Relaxed structures: R3m KNO3(11-20) on I-42d CuGaSe2(101)

4 cells of KNO3(11-20) on 3 of CuGaSe2(101), with [2-201] along [11-1]; the film is strained by +1.9% and −1.4% in the plane and +0.1% along its normal. The learned potential PET-MAD placed the film on the substrate, for up to three pairs of terminations. DFT then relaxed up to 6 Å on each side of the interface, with the rest of the substrate held and the rest of the film rigid, and the same atoms of each slab alone.

The interface (30 Cu, 30 Ga, 28 K, 28 N, 84 O and 60 Se atoms), relaxed in r2SCAN+rVV10:
260
Lattice="-2.7971 6.1885 0 -13.9858 -6.1885 0 0 0 57.6" pbc="T T F"
Se -15.368 -0.883 6.912
Se -9.774 -0.883 6.912
Se -4.179 -0.883 6.912
Se -12.672 -3.274 7.923
Se -9.874 2.914 7.923
Se -4.28 2.914 7.923
Ga -14.379 0.838 8.101
Ga -8.784 0.838 8.101
Ga -3.19 0.838 8.101
Ga -11.201 -1.532 8.697
Ga -5.606 -1.532 8.697
Ga -2.809 4.657 8.697
Se -12.502 0.423 9.476
Se -6.907 0.423 9.476
Se -1.313 0.423 9.476
Cu -13.873 -3.852 9.917
Cu -11.076 2.336 9.917
Cu -5.482 2.336 9.917
Se -15.382 -2.083 10.614
Se -9.787 -2.083 10.614
Se -6.99 4.105 10.614
Cu -14.018 -0.21 11.23
Cu -8.424 -0.21 11.23
Cu -2.829 -0.21 11.23
Se -12.592 -4.522 11.848
Se -9.795 1.666 11.848
Se -4.201 1.666 11.848
Ga -11.189 -2.662 12.489
Ga -8.392 3.527 12.489
Ga -2.797 3.527 12.489
Se -12.609 -0.798 13.113
Se -7.015 -0.798 13.113
Se -4.217 5.39 13.113
Ga -13.986 -5.124 13.737
Ga -11.189 1.065 13.737
Ga -5.594 1.065 13.737
Se -9.79 -3.251 14.38
Se -6.993 2.938 14.38
Se -1.399 2.938 14.38
Cu -13.986 -1.397 14.984
Cu -8.392 -1.397 14.984
Cu -5.594 4.791 14.984
Se -15.363 0.466 15.608
Se -9.768 0.466 15.608
Se -4.174 0.466 15.608
Cu -11.189 -3.859 16.232
Cu -8.392 2.329 16.232
Cu -2.797 2.329 16.232
Se -12.587 -2.006 16.836
Se -6.993 -2.006 16.836
Se -4.196 4.183 16.836
Ga -11.189 -0.133 17.479
Ga -5.594 -0.133 17.479
Ga -2.797 6.055 17.479
Se -12.609 1.73 18.103
Se -7.014 1.73 18.103
Se -1.42 1.73 18.103
Ga -13.986 -2.595 18.727
Ga -8.392 -2.595 18.727
Ga -5.594 3.593 18.727
Se -15.384 -0.722 19.37
Se -9.79 -0.722 19.37
Se -4.196 -0.722 19.37
Cu -13.986 1.131 19.974
Cu -8.392 1.131 19.974
Cu -2.797 1.131 19.974
Se -12.566 -3.194 20.598
Se -9.768 2.994 20.598
Se -4.174 2.994 20.598
Cu -11.189 -1.331 21.222
Cu -5.594 -1.331 21.222
Cu -2.797 4.858 21.222
Se -12.587 0.523 21.826
Se -6.993 0.523 21.826
Se -1.399 0.523 21.826
Ga -13.986 -3.793 22.469
Ga -11.189 2.396 22.469
Ga -5.594 2.396 22.469
Se -15.406 -1.93 23.093
Se -9.812 -1.93 23.093
Se -7.014 4.259 23.093
Ga -13.986 -0.066 23.717
Ga -8.392 -0.066 23.717
Ga -2.797 -0.066 23.717
Se -12.587 -4.382 24.36
Se -9.79 1.806 24.36
Se -4.196 1.806 24.36
Cu -11.189 -2.529 24.965
Cu -8.392 3.66 24.965
Cu -2.797 3.66 24.965
Se -12.566 -0.665 25.588
Se -6.971 -0.665 25.588
Se -4.174 5.523 25.588
Cu -13.993 -5.001 26.189
Cu -11.181 1.192 26.221
Cu -5.586 1.185 26.216
Se -9.754 -3.11 26.797
Se -6.982 3.042 26.817
Se -1.388 3.038 26.787
Ga -13.991 -1.284 27.452
Ga -8.355 -1.258 27.493
Ga -5.603 4.927 27.461
Se -12.556 -5.54 28.008
Se -9.78 0.628 28.082
Se -4.237 0.594 28.108
Ga -11.111 -3.679 28.709
Ga -2.734 2.422 28.706
Ga -8.343 2.487 28.763
Se -12.546 -1.788 29.332
Se -4.039 4.423 29.291
Se -6.888 -1.751 29.361
Cu -11.49 0.4 29.638
Cu -0.271 0.548 29.559
Cu -5.566 0.306 30.071
Cu -5.516 2.963 30.168
Cu -14.009 -3.078 30.532
Cu -8.291 -3.1 30.597
Se -10.171 -4.382 30.738
Se -1.818 1.734 30.795
Se -7.307 1.773 30.785
O -4.528 -0.259 31.909
O -10.086 2.814 32.398
O -13.609 -3.082 32.706
O -11.231 -0.404 32.653
O -4.528 1.741 32.785
N -4.353 0.521 32.887
O -7.043 -1.327 33.101
N -6.84 -2.541 33.221
O -14.955 -1.476 33.289
K -14.098 -5.831 33.36
K -8.821 0.562 33.368
K -6.243 3.66 33.383
K -11.057 -2.99 33.478
N -14.508 -2.618 33.466
N -11.836 0.04 33.656
O -12.012 1.273 33.794
O -3.964 0.027 33.989
O -8.956 3.203 34.195
O -14.942 -3.349 34.397
O -12.232 -0.748 34.547
O -4.016 4.435 34.908
O -6.677 1.391 35.022
O -12.195 -5.025 35.088
O -9.206 -1.746 35.062
K -3.116 1.95 35.871
K -5.864 -1.058 36.033
O -1.126 0.1 36.038
N -3.952 5.036 36.011
O -12.118 -3.125 36.134
N -9.419 -1.112 36.124
O -9.523 0.136 36.095
N -6.711 1.991 36.122
N -12.219 -4.374 36.16
K -14.246 -1.24 36.153
O -6.683 3.243 36.158
K -11.458 1.982 36.253
O -3.878 4.382 37.077
O -9.485 -1.723 37.215
O -6.731 1.335 37.19
O -12.299 -4.976 37.255
O -14.984 -3.321 37.736
O -12.187 -0.227 37.736
O -3.796 -0.227 37.736
O -9.39 2.867 37.736
N -15.095 -2.702 38.831
K -11.527 -2.687 38.829
N -6.704 -2.702 38.831
O -15.276 -1.461 38.832
O -6.885 -1.461 38.832
N -12.298 0.392 38.831
K -8.73 0.407 38.829
N -3.907 0.393 38.831
K -0.339 0.407 38.829
O -12.479 1.634 38.832
O -4.088 1.634 38.832
K -5.933 3.502 38.829
O -14.978 -3.322 39.924
O -12.181 -0.228 39.924
O -3.79 -0.228 39.924
O -9.384 2.866 39.924
O -12.187 -4.868 40.458
O -9.39 -1.774 40.458
O -6.593 1.32 40.458
O -3.796 4.415 40.458
N -12.298 -4.249 41.552
O -12.479 -3.008 41.554
N -9.501 -1.155 41.552
K -14.325 -1.14 41.55
K -5.933 -1.14 41.55
O -9.682 0.086 41.554
O -1.29 0.086 41.554
N -6.704 1.94 41.552
K -11.527 1.954 41.55
K -3.136 1.954 41.55
O -6.885 3.181 41.554
N -3.907 5.034 41.552
O -12.181 -4.869 42.645
O -9.384 -1.775 42.645
O -6.587 1.319 42.645
O -3.79 4.413 42.645
O -14.984 -3.321 43.179
O -12.187 -0.227 43.179
O -3.796 -0.227 43.179
O -9.39 2.867 43.179
N -15.095 -2.702 44.274
K -11.527 -2.687 44.272
N -6.704 -2.702 44.274
O -15.276 -1.461 44.275
O -6.885 -1.461 44.275
N -12.298 0.392 44.274
K -8.73 0.407 44.272
N -3.907 0.393 44.274
K -0.339 0.407 44.272
O -12.479 1.634 44.275
O -4.088 1.634 44.275
K -5.933 3.502 44.272
O -14.978 -3.322 45.367
O -12.181 -0.228 45.367
O -3.79 -0.228 45.367
O -9.384 2.866 45.367
O -12.303 -4.867 45.939
O -9.506 -1.773 45.939
O -6.709 1.321 45.939
O -3.912 4.416 45.939
N -12.304 -4.25 47.027
O -12.273 -2.999 47.04
N -9.507 -1.156 47.027
K -14.273 -1.135 47.016
K -5.882 -1.135 47.016
O -9.476 0.095 47.04
O -1.085 0.095 47.04
N -6.71 1.938 47.027
K -11.476 1.959 47.016
K -3.085 1.959 47.016
O -6.679 3.189 47.04
N -3.913 5.033 47.027
O -12.284 -4.886 48.105
O -9.487 -1.792 48.105
O -6.69 1.302 48.105
O -3.893 4.397 48.105
O -15.043 -3.352 48.667
O -12.246 -0.258 48.667
O -3.855 -0.258 48.667
O -9.449 2.836 48.667
N -14.732 -2.678 49.685
K -11.447 -2.745 49.744
N -6.341 -2.678 49.685
K -8.649 0.349 49.744
K -0.258 0.349 49.744
N -11.935 0.416 49.685
N -3.543 0.416 49.685
K -5.852 3.443 49.744
O -15.065 -1.481 49.759
O -6.674 -1.481 49.759
O -12.268 1.614 49.759
O -3.877 1.613 49.759
O -14.056 -3.21 50.595
O -11.259 -0.116 50.595
O -2.868 -0.116 50.595
O -8.462 2.978 50.595

The strained slab of R3m KNO3(11-20) alone (28 K, 28 N and 84 O atoms), relaxed in r2SCAN+rVV10:
140
Lattice="-2.7971 6.1885 0 -13.9858 -6.1885 0 0 0 32" pbc="T T F"
O -14.053 -3.208 6.983
O -11.256 -0.114 6.983
O -2.865 -0.113 6.983
O -8.46 2.98 6.983
K -11.445 -2.745 7.822
O -15.059 -1.476 7.829
O -6.667 -1.476 7.829
K -8.648 0.35 7.822
K -0.256 0.35 7.822
O -12.261 1.618 7.829
O -3.87 1.618 7.829
K -5.851 3.444 7.822
N -14.732 -2.679 7.895
N -6.341 -2.679 7.895
N -11.936 0.414 7.895
N -3.544 0.415 7.895
O -15.057 -3.364 8.903
O -12.259 -0.27 8.904
O -3.868 -0.269 8.903
O -9.462 2.825 8.903
O -12.293 -4.885 9.454
O -9.495 -1.791 9.454
O -6.699 1.303 9.455
O -3.901 4.398 9.454
N -12.304 -4.251 10.536
O -12.277 -2.998 10.525
N -9.508 -1.156 10.536
K -14.284 -1.14 10.546
K -5.893 -1.14 10.546
O -9.48 0.097 10.525
O -1.089 0.097 10.525
N -6.711 1.939 10.536
K -11.487 1.954 10.546
K -3.096 1.954 10.546
O -6.683 3.192 10.526
N -3.913 5.032 10.536
O -12.3 -4.87 11.625
O -9.503 -1.776 11.625
O -6.706 1.319 11.624
O -3.908 4.413 11.625
O -14.98 -3.324 12.191
O -12.182 -0.229 12.191
O -3.791 -0.229 12.191
O -9.385 2.865 12.191
N -15.091 -2.704 13.286
K -11.523 -2.689 13.284
N -6.7 -2.704 13.286
O -15.272 -1.463 13.288
O -6.88 -1.463 13.288
N -12.294 0.39 13.286
K -8.726 0.405 13.284
N -3.902 0.39 13.286
K -0.334 0.405 13.284
O -12.475 1.631 13.288
O -4.083 1.631 13.288
K -5.928 3.499 13.284
O -14.974 -3.325 14.379
O -12.177 -0.231 14.379
O -3.785 -0.231 14.379
O -9.379 2.864 14.379
O -12.183 -4.871 14.913
O -9.385 -1.776 14.913
O -6.588 1.318 14.913
O -3.791 4.412 14.913
N -12.294 -4.251 16.007
O -12.475 -3.01 16.009
N -9.497 -1.157 16.007
K -14.32 -1.142 16.006
K -5.928 -1.142 16.006
O -9.678 0.084 16.009
O -1.286 0.084 16.009
N -6.7 1.937 16.007
K -11.523 1.952 16.006
K -3.131 1.952 16.006
O -6.88 3.178 16.009
N -3.902 5.031 16.007
O -12.177 -4.872 17.101
O -9.379 -1.778 17.101
O -6.582 1.317 17.101
O -3.785 4.411 17.101
O -14.98 -3.324 17.634
O -12.182 -0.229 17.634
O -3.791 -0.229 17.634
O -9.385 2.865 17.634
N -15.091 -2.704 18.729
K -11.523 -2.689 18.727
N -6.7 -2.704 18.729
O -15.272 -1.463 18.731
O -6.88 -1.463 18.731
N -12.294 0.39 18.729
K -8.726 0.405 18.727
N -3.902 0.39 18.729
K -0.334 0.405 18.727
O -12.475 1.631 18.731
O -4.083 1.631 18.731
K -5.928 3.499 18.727
O -14.974 -3.325 19.822
O -12.177 -0.231 19.822
O -3.785 -0.231 19.822
O -9.379 2.864 19.822
O -12.299 -4.869 20.394
O -9.502 -1.775 20.394
O -6.704 1.319 20.394
O -3.907 4.413 20.394
N -12.3 -4.253 21.482
O -12.269 -3.002 21.495
N -9.503 -1.158 21.482
K -14.269 -1.138 21.471
K -5.878 -1.138 21.471
O -9.472 0.092 21.495
O -1.08 0.092 21.495
N -6.706 1.936 21.482
K -11.472 1.957 21.471
K -3.08 1.957 21.471
O -6.675 3.187 21.495
N -3.908 5.03 21.482
O -12.28 -4.888 22.56
O -9.482 -1.794 22.56
O -6.685 1.3 22.56
O -3.888 4.394 22.56
O -15.039 -3.355 23.123
O -12.242 -0.26 23.123
O -3.85 -0.26 23.123
O -9.445 2.834 23.123
N -14.728 -2.681 24.14
N -6.336 -2.681 24.14
N -11.93 0.413 24.14
N -3.539 0.413 24.14
K -11.442 -2.748 24.2
O -15.061 -1.483 24.215
O -6.669 -1.483 24.215
K -8.645 0.346 24.2
K -0.254 0.346 24.2
O -12.264 1.611 24.215
O -3.872 1.611 24.215
K -5.848 3.441 24.2
O -14.052 -3.213 25.05
O -11.255 -0.118 25.05
O -2.863 -0.118 25.05
O -8.458 2.976 25.05

The interface (30 Cu, 30 Ga, 28 K, 28 N, 84 O and 60 Se atoms), relaxed in r2SCAN+rVV10:
260
Lattice="-2.7971 6.1885 0 -13.9858 -6.1885 0 0 0 57.6" pbc="T T F"
Se -12.968 1.667 6.813
Se -7.374 1.667 6.813
Se -1.78 1.667 6.813
Cu -14.066 -5.806 7.503
Cu -11.269 0.382 7.503
Cu -5.675 0.382 7.503
Cu -14.308 -3.24 8.098
Cu -8.714 -3.24 8.098
Cu -5.917 2.949 8.098
Se -15.28 -0.962 8.396
Se -9.686 -0.962 8.396
Se -4.092 -0.962 8.396
Ga -13.901 1.01 8.904
Ga -8.307 1.01 8.904
Ga -2.712 1.01 8.904
Se -12.566 -3.348 9.649
Se -9.768 2.841 9.649
Se -4.174 2.84 9.649
Ga -11.184 -1.436 10.246
Ga -5.59 -1.436 10.246
Ga -2.793 4.752 10.246
Se -12.591 0.419 10.884
Se -6.996 0.419 10.884
Se -1.402 0.419 10.884
Cu -13.991 -3.923 11.488
Cu -11.194 2.265 11.488
Cu -5.6 2.265 11.488
Se -15.363 -2.063 12.111
Se -9.768 -2.063 12.111
Se -6.971 4.126 12.111
Cu -13.986 -0.2 12.735
Cu -8.392 -0.199 12.735
Cu -2.797 -0.199 12.735
Se -12.587 -4.535 13.34
Se -9.79 1.654 13.34
Se -4.196 1.654 13.34
Ga -11.189 -2.662 13.983
Ga -8.392 3.527 13.983
Ga -2.797 3.527 13.983
Se -12.609 -0.798 14.606
Se -7.015 -0.798 14.606
Se -4.217 5.39 14.606
Ga -13.986 -5.124 15.23
Ga -11.189 1.065 15.23
Ga -5.594 1.065 15.23
Se -9.79 -3.251 15.873
Se -6.993 2.938 15.873
Se -1.399 2.938 15.873
Cu -13.986 -1.397 16.478
Cu -8.392 -1.397 16.478
Cu -5.594 4.791 16.478
Se -15.363 0.466 17.102
Se -9.768 0.466 17.102
Se -4.174 0.466 17.102
Cu -11.189 -3.859 17.725
Cu -8.392 2.329 17.725
Cu -2.797 2.329 17.725
Se -12.587 -2.006 18.33
Se -6.993 -2.006 18.33
Se -4.196 4.183 18.33
Ga -11.189 -0.133 18.973
Ga -5.594 -0.133 18.973
Ga -2.797 6.055 18.973
Se -12.609 1.73 19.597
Se -7.014 1.73 19.597
Se -1.42 1.73 19.597
Ga -13.986 -2.595 20.22
Ga -8.392 -2.595 20.22
Ga -5.594 3.593 20.22
Se -15.384 -0.722 20.863
Se -9.79 -0.722 20.863
Se -4.196 -0.722 20.863
Cu -13.986 1.131 21.468
Cu -8.392 1.131 21.468
Cu -2.797 1.131 21.468
Se -12.566 -3.194 22.092
Se -9.768 2.994 22.092
Se -4.174 2.994 22.092
Cu -11.189 -1.331 22.716
Cu -5.594 -1.331 22.716
Cu -2.797 4.858 22.716
Se -12.587 0.523 23.32
Se -6.993 0.523 23.32
Se -1.399 0.523 23.32
Ga -13.986 -3.793 23.963
Ga -11.189 2.396 23.963
Ga -5.594 2.396 23.963
Se -15.406 -1.93 24.587
Se -9.812 -1.93 24.587
Se -7.014 4.259 24.587
Ga -13.986 -0.066 25.211
Ga -8.392 -0.066 25.211
Ga -2.797 -0.066 25.211
Se -12.576 -4.382 25.852
Se -9.8 1.797 25.865
Se -4.202 1.786 25.862
Cu -11.206 -2.506 26.461
Cu -8.389 3.65 26.482
Cu -2.809 3.648 26.468
Se -6.985 -0.671 27.087
Se -12.581 -0.641 27.09
Se -4.175 5.526 27.067
Cu -13.866 -5.097 27.748
Cu -5.484 1.088 27.791
Cu -11.157 1.189 27.775
Se -15.254 -3.165 28.178
Se -6.874 3.009 28.229
Se -9.782 -3.117 28.293
Ga -14.041 -1.16 28.967
Ga -8.432 -1.203 28.972
Ga -5.553 4.957 28.986
Ga -3.158 2.596 29.495
Ga -8.745 2.611 29.596
Se -9.897 0.567 29.711
Se -12.684 -5.602 29.752
Se -4.226 0.515 29.763
Ga -11.382 -3.612 30.007
Se -6.923 -1.8 30.725
Se -4.057 4.336 30.712
Se -12.731 -1.856 30.811
O -10.241 -3.974 31.634
N -10.787 -4.123 32.804
O -0.695 0.55 32.832
O -8.776 0.67 32.793
O -6.607 3.495 32.779
K -11.214 -0.422 33.275
O -13.52 0.962 33.339
O -11.329 -3.154 33.357
K -3.369 0.014 33.391
O -5.36 1.852 33.465
K -14.398 -3.011 33.575
N -5.757 3.031 33.573
O -2.391 5.024 33.593
N -13.939 -6.162 33.691
K -9.1 3.19 33.678
O -8.408 -1.186 33.84
N -8.353 0.074 33.804
O -5.315 3.762 34.508
O -13.571 -5.478 34.688
O -7.935 0.71 34.796
O -11.088 1.924 35.112
O -2.446 2.137 35.135
O -13.209 -1.029 35.172
O -5.284 -0.892 35.204
K -11.435 -4.757 36.095
O -10.577 0.074 36.13
O -2.368 0.241 36.179
N -10.769 1.306 36.166
N -2.338 1.491 36.203
K -5.875 1.583 36.23
K -3.172 4.582 36.22
O -13.406 -2.878 36.301
N -13.324 -1.627 36.268
N -5.182 -1.524 36.279
O -8.074 3.41 36.276
K -8.562 -1.693 36.424
O -10.685 1.933 37.25
O -13.395 -0.961 37.331
O -2.249 2.103 37.293
O -5.039 -0.914 37.362
O -13.535 -5.645 37.888
O -10.738 -2.551 37.888
O -7.941 0.543 37.888
O -5.144 3.637 37.888
O -10.446 -4.411 38.984
K -14.195 -3.185 38.98
N -10.627 -3.171 38.982
O -16.04 -1.317 38.984
O -7.649 -1.317 38.984
N -16.221 -0.076 38.982
K -11.398 -0.091 38.98
N -7.829 -0.076 38.982
K -3.006 -0.091 38.98
O -4.851 1.777 38.984
K -8.6 3.003 38.98
N -5.032 3.018 38.982
O -13.541 -5.644 40.075
O -10.744 -2.55 40.075
O -7.947 0.544 40.075
O -5.149 3.639 40.075
O -13.535 -1.004 40.609
O -5.144 -1.004 40.609
O -10.738 2.09 40.609
O -2.346 2.09 40.609
K -11.398 -4.732 41.702
O -13.243 -2.864 41.705
N -13.424 -1.623 41.704
K -8.6 -1.638 41.702
N -5.032 -1.623 41.704
O -10.446 0.23 41.705
O -2.054 0.23 41.705
N -10.627 1.471 41.704
K -5.803 1.456 41.702
N -2.235 1.471 41.704
O -7.649 3.324 41.705
K -3.006 4.55 41.702
O -13.541 -1.003 42.797
O -5.149 -1.003 42.797
O -10.744 2.091 42.797
O -2.352 2.091 42.797
O -13.535 -5.645 43.331
O -10.738 -2.551 43.331
O -7.941 0.543 43.331
O -5.144 3.637 43.331
O -10.446 -4.411 44.427
K -14.195 -3.185 44.423
N -10.627 -3.171 44.425
O -16.04 -1.317 44.427
O -7.649 -1.317 44.427
N -16.221 -0.076 44.425
K -11.398 -0.091 44.423
N -7.829 -0.076 44.425
K -3.006 -0.091 44.423
O -4.851 1.777 44.427
K -8.6 3.003 44.423
N -5.032 3.018 44.425
O -13.541 -5.644 45.518
O -10.744 -2.55 45.518
O -7.947 0.544 45.518
O -5.149 3.639 45.518
O -13.419 -1.005 46.09
O -5.027 -1.005 46.09
O -10.622 2.089 46.09
O -2.23 2.089 46.09
K -11.449 -4.737 47.168
O -13.449 -2.873 47.192
N -13.418 -1.622 47.178
K -8.652 -1.643 47.168
N -5.026 -1.622 47.178
O -10.652 0.221 47.192
O -2.26 0.221 47.192
N -10.621 1.472 47.178
K -5.854 1.451 47.168
N -2.229 1.472 47.178
O -7.854 3.316 47.192
K -3.057 4.546 47.168
O -13.438 -0.986 48.257
O -5.046 -0.986 48.257
O -10.641 2.108 48.257
O -2.249 2.108 48.257
O -13.476 -5.614 48.819
O -10.679 -2.52 48.819
O -7.882 0.574 48.819
O -5.085 3.668 48.819
N -10.99 -3.194 49.836
N -16.584 -0.099 49.836
N -8.193 -0.099 49.836
N -5.396 2.995 49.836
O -10.657 -4.391 49.911
K -14.276 -3.127 49.896
O -7.86 -1.297 49.911
K -11.478 -0.033 49.896
K -3.087 -0.033 49.896
O -5.062 1.797 49.911
K -8.681 3.062 49.896
O -2.265 4.891 49.911
O -11.666 -2.662 50.746
O -8.868 0.432 50.746
O -0.477 0.432 50.746
O -6.071 3.526 50.746
